Relaxed surfaces of Ga2O3 (C2/m)

Miller indices refer to the conventional cell with roughly a = 12.2 Å, b = 3.0 Å, c = 5.8 Å, beta = 103.8°. A slab's termination, or an adsorbate's site, needn't be the most stable one. Unless it was free, the lattice is the bulk crystal's, which may come from another functional.

A (010) slab (20 Ga and 30 O atoms), relaxed in r2SCAN:
50
Lattice="5.8084 0 0 2.8836 11.9013 0 0 0 20.0182" pbc="T T F"
O 5.761 2.327 6.846
O 2.931 9.574 6.846
O 3.135 1.975 6.915
O 5.774 5.9 6.916
O 2.918 6.001 6.916
O 5.557 9.927 6.915
Ga 1.498 1.502 7.202
Ga 5.824 4.155 7.225
Ga 2.868 7.746 7.225
Ga 7.194 10.4 7.202
O 1.33 0.091 8.379
Ga 4.24 1.859 8.4
Ga 2.906 4.977 8.413
Ga 5.786 6.925 8.413
Ga 4.452 10.042 8.4
O 7.362 11.81 8.379
O 1.382 3.922 8.539
O 7.31 7.979 8.539
O 4.441 3.868 8.556
O 4.251 8.033 8.556
Ga 1.443 0.957 10.009
O 3.113 1.73 10.009
O 5.691 2.018 10.009
Ga 5.916 4.014 10.009
O 5.772 5.946 10.009
O 2.92 5.956 10.009
Ga 2.776 7.887 10.009
O 3.001 9.884 10.009
O 5.579 10.172 10.009
Ga 7.249 10.945 10.009
O 1.382 3.922 11.479
O 4.441 3.868 11.462
O 4.251 8.033 11.462
O 7.31 7.979 11.479
O 1.33 0.091 11.639
Ga 4.24 1.859 11.618
Ga 2.906 4.977 11.605
Ga 5.786 6.925 11.605
Ga 4.452 10.042 11.618
O 7.362 11.81 11.639
Ga 1.498 1.502 12.816
Ga 5.824 4.155 12.793
Ga 2.868 7.746 12.793
Ga 7.194 10.4 12.816
O 3.135 1.975 13.103
O 5.774 5.9 13.102
O 2.918 6.001 13.102
O 5.557 9.927 13.103
O 5.761 2.327 13.172
O 2.931 9.574 13.172

A (010) slab with H added as an adsorbate (20 Ga, 1 H and 30 O atoms), relaxed in r2SCAN with the first 30 atoms held:
51
Lattice="5.8084 0 0 2.8836 11.9013 0 0 0 20.0182" pbc="T T F"
O 5.761 2.327 5.596
O 2.931 9.574 5.596
O 3.135 1.975 5.665
O 5.774 5.9 5.666
O 2.918 6.001 5.666
O 5.557 9.927 5.665
Ga 1.498 1.502 5.952
Ga 5.824 4.155 5.975
Ga 2.868 7.746 5.975
Ga 7.194 10.4 5.952
O 1.33 0.091 7.129
O 7.362 11.81 7.129
Ga 4.24 1.859 7.15
Ga 2.906 4.977 7.163
Ga 5.786 6.925 7.163
Ga 4.452 10.042 7.15
O 1.382 3.922 7.289
O 4.441 3.868 7.306
O 4.251 8.033 7.306
O 7.31 7.979 7.289
Ga 1.443 0.957 8.759
O 3.113 1.73 8.759
O 5.691 2.018 8.759
Ga 5.916 4.014 8.759
O 5.772 5.946 8.759
O 2.92 5.956 8.759
Ga 2.776 7.887 8.759
O 3.001 9.884 8.759
O 5.579 10.172 8.759
Ga 7.249 10.945 8.759
O 4.236 8.033 10.23
O 4.456 3.878 10.251
O 1.349 4.059 10.276
Ga 5.767 6.968 10.292
O 7.337 7.885 10.265
O 1.336 0.054 10.375
Ga 4.211 1.841 10.368
Ga 2.931 4.99 10.35
Ga 4.47 10.051 10.362
O 7.348 11.83 10.385
Ga 5.843 4.018 11.586
Ga 2.855 7.826 11.592
Ga 1.497 1.315 11.697
Ga 7.196 10.533 11.678
O 3.084 2.016 11.841
O 5.59 9.882 11.843
O 5.748 2.209 11.924
O 5.613 5.881 11.893
O 3.089 6.04 11.892
O 2.935 9.639 11.934
H 4.61 5.967 12.111

A (010) slab (20 Ga and 30 O atoms), relaxed in HSE06+D4 with the first 30 atoms held:
50
Lattice="5.8084 0 0 2.8836 11.9013 0 0 0 20.0182" pbc="T T F"
O 5.761 2.327 5.596
O 2.931 9.574 5.596
O 3.135 1.975 5.665
O 5.774 5.9 5.666
O 2.918 6.001 5.666
O 5.557 9.927 5.665
Ga 1.498 1.502 5.952
Ga 5.824 4.155 5.975
Ga 2.868 7.746 5.975
Ga 7.194 10.4 5.952
O 1.33 0.091 7.129
O 7.362 11.81 7.129
Ga 4.24 1.859 7.15
Ga 2.906 4.977 7.163
Ga 5.786 6.925 7.163
Ga 4.452 10.042 7.15
O 1.382 3.922 7.289
O 4.441 3.868 7.306
O 4.251 8.033 7.306
O 7.31 7.979 7.289
Ga 1.443 0.957 8.759
O 3.113 1.73 8.759
O 5.691 2.018 8.759
Ga 5.916 4.014 8.759
O 5.772 5.946 8.759
O 2.92 5.956 8.759
Ga 2.776 7.887 8.759
O 3.001 9.884 8.759
O 5.579 10.172 8.759
Ga 7.249 10.945 8.759
O 1.384 3.923 10.217
O 4.44 3.866 10.197
O 4.252 8.036 10.197
O 7.308 7.979 10.217
Ga 2.907 4.97 10.341
Ga 5.785 6.932 10.341
O 1.327 0.09 10.38
Ga 4.241 1.859 10.355
Ga 4.451 10.042 10.355
O 7.365 11.811 10.38
Ga 1.498 1.502 11.546
Ga 5.823 4.159 11.518
Ga 2.869 7.742 11.518
Ga 7.194 10.399 11.546
O 3.133 1.967 11.833
O 5.773 5.9 11.828
O 2.919 6.001 11.828
O 5.559 9.935 11.833
O 5.77 2.336 11.898
O 2.922 9.565 11.898

A (010) slab with H added as an adsorbate (20 Ga, 1 H and 30 O atoms), relaxed in HSE06+D4 with the first 30 atoms held:
51
Lattice="5.8084 0 0 2.8836 11.9013 0 0 0 20.0182" pbc="T T F"
O 5.761 2.327 5.596
O 2.931 9.574 5.596
O 3.135 1.975 5.665
O 5.774 5.9 5.666
O 2.918 6.001 5.666
O 5.557 9.927 5.665
Ga 1.498 1.502 5.952
Ga 5.824 4.155 5.975
Ga 2.868 7.746 5.975
Ga 7.194 10.4 5.952
O 1.33 0.091 7.129
O 7.362 11.81 7.129
Ga 4.24 1.859 7.15
Ga 2.906 4.977 7.163
Ga 5.786 6.925 7.163
Ga 4.452 10.042 7.15
O 1.382 3.922 7.289
O 4.441 3.868 7.306
O 4.251 8.033 7.306
O 7.31 7.979 7.289
Ga 1.443 0.957 8.759
O 3.113 1.73 8.759
O 5.691 2.018 8.759
Ga 5.916 4.014 8.759
O 5.772 5.946 8.759
O 2.92 5.956 8.759
Ga 2.776 7.887 8.759
O 3.001 9.884 8.759
O 5.579 10.172 8.759
Ga 7.249 10.945 8.759
O 4.452 3.875 10.231
O 4.239 8.036 10.211
O 1.352 4.057 10.263
Ga 2.931 4.983 10.336
Ga 5.766 6.976 10.277
O 7.334 7.886 10.251
Ga 4.469 10.051 10.35
O 1.334 0.053 10.364
Ga 4.212 1.839 10.356
O 7.349 11.831 10.375
Ga 5.838 4.02 11.557
Ga 2.859 7.823 11.563
Ga 1.495 1.321 11.671
Ga 7.197 10.525 11.651
O 3.083 2.005 11.821
O 5.59 9.89 11.823
O 5.754 2.218 11.903
O 5.607 5.877 11.866
O 3.094 6.043 11.864
O 2.928 9.63 11.912
H 4.609 5.963 12.082
